Relaxed structures: Sc2RuAg2

In Sc2RuAg2, a fraction x of the Ru atoms was replaced by Cu. Every composition used one cell of 10 atoms with 2 of these sites, and the atoms and the lattice relaxed.

Sc2RuAg2 (I4/mmm), relaxed in PBEsol (our DFT code):
{"group": "I4/mmm", "cell": {"a": 3.298, "c": 15.816}, "sites": [["Ag", "4e", 0, 0, 0.2009], ["Ru", "2a", 0, 0, 0], ["Sc", "4e", 0, 0, 0.4055]]}

Sc2RuAg2 (I4/mmm), relaxed in N12 (VASP):
{"group": "I4/mmm", "cell": {"a": 3.298, "c": 16.024}, "sites": [["Ag", "4e", 0, 0, 0.201], ["Ru", "2a", 0, 0, 0], ["Sc", "4e", 0, 0, 0.4066]]}

Sc2RuAg2 (I4/mmm), relaxed in HSE06 (our DFT code):
{"group": "I4/mmm", "cell": {"a": 3.317, "c": 16.263}, "sites": [["Ag", "4e", 0, 0, 0.2], ["Ru", "2a", 0, 0, 0], ["Sc", "4e", 0, 0, 0.4079]]}

Sc4CuRuAg4 (Cmmm), relaxed in N12 (VASP):
{"group": "Cmmm", "cell": {"a": 4.723, "b": 15.769, "c": 4.721}, "sites": [["Ag", "4i", 0, 0.2012, 0], ["Ag", "4j", 0, 0.2988, 0.5], ["Cu", "2a", 0, 0, 0], ["Ru", "2c", 0, 0.5, 0.5], ["Sc", "4i", 0, 0.404, 0], ["Sc", "4j", 0, 0.096, 0.5]]}

Sc4CuRuAg4 (Cmmm), relaxed in r2SCAN (our DFT code):
{"group": "Cmmm", "cell": {"a": 4.746, "b": 15.817, "c": 4.745}, "sites": [["Ag", "4i", 0, 0.2009, 0], ["Ag", "4j", 0, 0.299, 0.5], ["Cu", "2a", 0, 0, 0], ["Ru", "2c", 0, 0.5, 0.5], ["Sc", "4i", 0, 0.4034, 0], ["Sc", "4j", 0, 0.0965, 0.5]]}

Sc4CuRuAg4 (Cmmm), relaxed in HSE06 (our DFT code):
{"group": "Cmmm", "cell": {"a": 4.75, "b": 15.98, "c": 4.751}, "sites": [["Ag", "4i", 0, 0.201, 0], ["Ag", "4j", 0, 0.2999, 0.5], ["Cu", "2a", 0, 0, 0], ["Ru", "2c", 0, 0.5, 0.5], ["Sc", "4i", 0, 0.404, 0], ["Sc", "4j", 0, 0.0959, 0.5]]}

Sc2CuAg2 (I4/mmm), relaxed in PBEsol (our DFT code):
{"group": "I4/mmm", "cell": {"a": 3.39, "c": 15.241}, "sites": [["Ag", "4e", 0, 0, 0.2006], ["Cu", "2a", 0, 0, 0], ["Sc", "4e", 0, 0, 0.4007]]}

Sc2CuAg2 (I4/mmm), relaxed in N12 (VASP):
{"group": "I4/mmm", "cell": {"a": 3.401, "c": 15.43}, "sites": [["Ag", "4e", 0, 0, 0.2009], ["Cu", "2a", 0, 0, 0], ["Sc", "4e", 0, 0, 0.4014]]}

Sc2CuAg2 (I4/mmm), relaxed in r2SCAN (our DFT code):
{"group": "I4/mmm", "cell": {"a": 3.402, "c": 15.557}, "sites": [["Ag", "4e", 0, 0, 0.2008], ["Cu", "2a", 0, 0, 0], ["Sc", "4e", 0, 0, 0.4015]]}

Sc2CuAg2 (I4/mmm), relaxed in HSE06 (our DFT code):
{"group": "I4/mmm", "cell": {"a": 3.424, "c": 15.687}, "sites": [["Ag", "4e", 0, 0, 0.2011], ["Cu", "2a", 0, 0, 0], ["Sc", "4e", 0, 0, 0.401]]}
